Relaxed structures: YCu2PS2

In YCu2PS2, every Y atom was replaced by Sc, La or Bi. Each began in the structure of YCu2PS2, and the atoms and the lattice relaxed within its symmetry.

YCu2PS2 (I4/mmm), unstable to distortion according to a learned potential, relaxed in PBE (CP2K):
{"group": "I4/mmm", "cell": {"a": 3.91, "c": 16.404}, "sites": [["Cu", "4d", 0, 0.5, 0.25], ["P", "2a", 0, 0, 0], ["S", "4e", 0, 0, 0.3293], ["Y", "2b", 0, 0, 0.5]]}

ScCu2PS2 (I4/mmm), relaxed in PBE (CP2K):
{"group": "I4/mmm", "cell": {"a": 3.746, "c": 16.028}, "sites": [["Cu", "4d", 0, 0.5, 0.25], ["P", "2a", 0, 0, 0], ["S", "4e", 0, 0, 0.3367], ["Sc", "2b", 0, 0, 0.5]]}

LaCu2PS2 (I4/mmm), unstable to distortion according to a learned potential, relaxed in PBE (CP2K):
{"group": "I4/mmm", "cell": {"a": 4.128, "c": 16.482}, "sites": [["Cu", "4d", 0, 0.5, 0.25], ["La", "2b", 0, 0, 0.5], ["P", "2a", 0, 0, 0], ["S", "4e", 0, 0, 0.3198]]}

BiCu2PS2 (I4/mmm), unstable to distortion according to a learned potential, relaxed in PBE (CP2K):
{"group": "I4/mmm", "cell": {"a": 3.97, "c": 16.561}, "sites": [["Bi", "2b", 0, 0, 0.5], ["Cu", "4d", 0, 0.5, 0.25], ["P", "2a", 0, 0, 0], ["S", "4e", 0, 0, 0.3247]]}

ScCu2PS2 (I4/mmm), held on the lattice of YCu2PS2, relaxed in PBEsol (VASP):
{"group": "I4/mmm", "cell": {"a": 3.837, "c": 16.186}, "sites": [["Cu", "4d", 0, 0.5, 0.25], ["P", "2a", 0, 0, 0], ["S", "4e", 0, 0, 0.3325], ["Sc", "2b", 0, 0, 0.5]]}

ScCu2PS2 (I4/mmm), held on the lattice of YCu2PS2, relaxed in PBE (CP2K):
{"group": "I4/mmm", "cell": {"a": 3.91, "c": 16.404}, "sites": [["Cu", "4d", 0, 0.5, 0.25], ["P", "2a", 0, 0, 0], ["S", "4e", 0, 0, 0.333], ["Sc", "2b", 0, 0, 0.5]]}
